Relaxed structures from a DFT study of one Au atom on free-standing graphene with a divacancy rebuilt as three pentagons and three heptagons

They can include metastable forms and reference structures, such as a clean host or a free molecule. Learned potentials proposed many of the starting structures, and made any amorphous part.

A slab (AuC70), relaxed in r2SCAN+rVV10:
71
Lattice="14.7285 0 0 -7.3642 12.7552 0 0 0 14" pbc="T T F"
C 3.751 0.699 5.832
C 6.21 0.705 5.802
C 8.699 0.709 5.813
C 11.245 0.722 5.824
C 4.964 1.407 5.811
C 7.443 1.413 5.808
C 9.946 1.42 5.822
C 12.457 1.505 5.836
C 4.904 2.807 5.83
C 7.386 2.834 5.82
C 9.842 2.845 5.834
C 6.138 3.531 5.828
C 8.602 3.555 5.833
C 6.121 4.943 5.84
C 4.865 5.607 5.846
C 4.868 7.027 5.848
C 3.646 7.729 5.849
C 3.663 9.158 5.837
C 0.024 9.921 5.846
C 2.48 9.911 5.836
C 4.881 9.855 5.833
C -2.399 11.346 5.83
C 0.08 11.342 5.824
C 2.582 11.336 5.825
C 5.094 11.252 5.825
C 6.608 11.471 5.847
C -1.153 12.05 5.812
C 1.336 12.046 5.818
C 3.88 12.035 5.822
C -3.612 12.054 5.841
C 14.665 -0.001 5.886
C 2.452 1.23 5.911
C 13.969 1.29 5.854
C -0.174 2.693 5.891
C 2.368 2.663 5.884
C 12.242 2.901 5.86
C 1.115 3.37 5.895
C 3.62 3.436 5.851
C -1.274 3.592 5.889
C 11.026 3.598 5.856
C 1.159 4.839 5.889
C 3.629 4.868 5.854
C -1.266 4.993 5.896
C 8.578 4.984 5.851
C 11.009 5.027 5.874
C -0.023 5.646 5.893
C 2.398 5.573 5.871
C -2.495 5.728 5.889
C 7.349 5.681 5.851
C 9.781 5.746 5.87
C 2.417 7.01 5.863
C -2.5 7.148 5.887
C -0.014 7.073 5.883
C 7.341 7.109 5.864
C 9.76 7.182 5.881
C -1.241 7.812 5.881
C 1.216 7.77 5.867
C 6.1 7.762 5.855
C -3.734 7.887 5.883
C 8.524 7.915 5.881
C -1.226 9.223 5.864
C 1.239 9.199 5.85
C 6.09 9.163 5.855
C -3.743 9.319 5.878
C 8.477 9.384 5.892
C -2.459 9.946 5.861
C -4.994 10.094 5.899
C 7.194 10.06 5.875
C -4.912 11.522 5.922
C 1.482 0 6.118
Au 1.404 0.015 8.198

A slab (AuC70, net moment 1 μB), relaxed in r2SCAN+rVV10:
71
Lattice="14.7285 0 0 -7.3642 12.7552 0 0 0 14" pbc="T T F"
C 3.856 0.716 5.893
C -3.509 12.039 5.891
C 6.213 0.719 6.037
C 5.013 1.457 5.98
C -2.351 11.298 5.979
C -1.151 12.036 6.038
C 2.592 1.23 6.187
C 4.926 2.86 6.229
C -2.438 9.895 6.228
C -4.772 11.525 6.185
C 7.377 1.45 6.306
C 0.013 11.306 6.309
C 1.824 0.001 6.367
C 7.352 2.886 6.427
C 3.653 3.475 6.416
C 6.129 3.603 6.389
C -1.235 9.152 6.391
C -3.71 9.279 6.411
C -0.013 9.87 6.43
C 2.438 2.663 6.466
C -4.928 10.093 6.462
C 8.535 0.718 6.59
C 3.651 4.91 6.631
C 6.112 5.02 6.602
C -1.252 7.736 6.603
C -3.714 7.845 6.626
C 1.171 12.038 6.592
C 8.543 3.606 6.678
C 8.543 5.037 6.733
C 2.412 5.582 6.747
C 4.869 5.687 6.701
C 7.324 5.768 6.716
C -0.039 6.988 6.72
C -2.495 7.067 6.698
C 9.777 7.173 6.739
C 1.179 7.719 6.74
C 1.179 9.151 6.684
C 1.199 3.357 6.797
C 1.194 4.816 6.801
C -0.038 5.549 6.85
C 9.773 5.736 6.812
C 2.409 7.02 6.819
C 7.326 7.207 6.846
C 8.558 7.941 6.795
C 8.564 9.398 6.792
C 9.732 2.872 6.921
C 10.985 4.978 6.94
C -2.496 5.638 6.903
C 4.868 7.118 6.906
C 3.62 7.777 6.947
C 2.367 9.884 6.927
C 9.678 1.447 6.969
C -1.274 4.848 6.994
C 6.089 7.907 6.994
C 2.313 11.31 6.973
C 0.695 0 7.114
C 10.959 3.554 7.107
C 3.595 9.202 7.112
C -0.016 2.629 7.169
C 7.348 10.128 7.169
C -1.277 3.417 7.251
C 6.087 9.339 7.251
C 12.141 2.787 7.421
C 4.778 9.969 7.421
C 10.766 0.735 7.458
C -0.003 1.226 7.51
C 7.362 11.527 7.51
C 3.402 12.023 7.458
C 11.933 1.434 7.792
C 4.569 11.324 7.79
Au 13.272 0 8.109

A slab (AuC70), relaxed in r2SCAN+rVV10:
71
Lattice="14.7285 0 0 -7.3642 12.7552 0 0 0 14" pbc="T T F"
C 12.239 2.873 5.843
C 8.593 3.524 5.841
C -1.276 3.572 5.838
C 11.019 3.569 5.825
C 6.115 4.913 5.832
C -1.27 4.977 5.819
C 8.573 4.955 5.818
C 11.005 5.001 5.805
C -0.028 5.625 5.839
C 2.395 5.551 5.849
C 4.856 5.572 5.835
C 7.34 5.647 5.815
C -2.501 5.705 5.805
C 9.776 5.714 5.805
C 2.417 6.991 5.848
C 4.864 6.996 5.83
C -2.504 7.127 5.813
C -0.017 7.055 5.842
C 7.336 7.078 5.805
C 9.758 7.154 5.801
C 3.644 7.704 5.846
C 6.093 7.726 5.815
C -1.246 7.788 5.832
C -3.743 7.863 5.809
C 8.52 7.879 5.802
C 6.087 9.129 5.823
C -1.229 9.202 5.846
C -3.75 9.298 5.82
C 8.476 9.353 5.806
C -2.464 9.92 5.839
C 7.191 10.012 5.813
C -5.004 10.073 5.816
C 6.623 11.432 5.843
C -4.932 11.515 5.828
C -3.616 12.027 5.849
C -5.874 12.717 5.846
C 3.741 0.667 5.871
C 6.201 0.677 5.874
C 8.691 0.684 5.88
C 11.232 0.696 5.902
C 2.413 1.171 5.877
C 4.951 1.374 5.873
C 7.433 1.383 5.872
C 9.935 1.393 5.875
C 12.428 1.481 5.924
C 2.355 2.625 5.881
C -0.167 2.713 5.914
C 4.895 2.778 5.865
C 7.379 2.806 5.855
C 9.837 2.818 5.85
C 1.116 3.357 5.882
C 3.604 3.398 5.866
C 6.126 3.498 5.85
C 1.159 4.827 5.853
C 3.62 4.837 5.851
C 1.213 7.747 5.854
C 3.665 9.138 5.862
C 1.238 9.18 5.867
C 4.883 9.83 5.857
C 0.02 9.895 5.867
C 2.479 9.886 5.878
C 5.109 11.235 5.879
C -2.404 11.322 5.854
C 0.078 11.318 5.879
C 2.586 11.314 5.893
C -1.158 12.022 5.872
C 1.333 12.018 5.889
C 3.882 12.008 5.9
C 7.389 12.674 5.883
C 13.981 1.257 6.119
Au -0.691 1.196 8.199
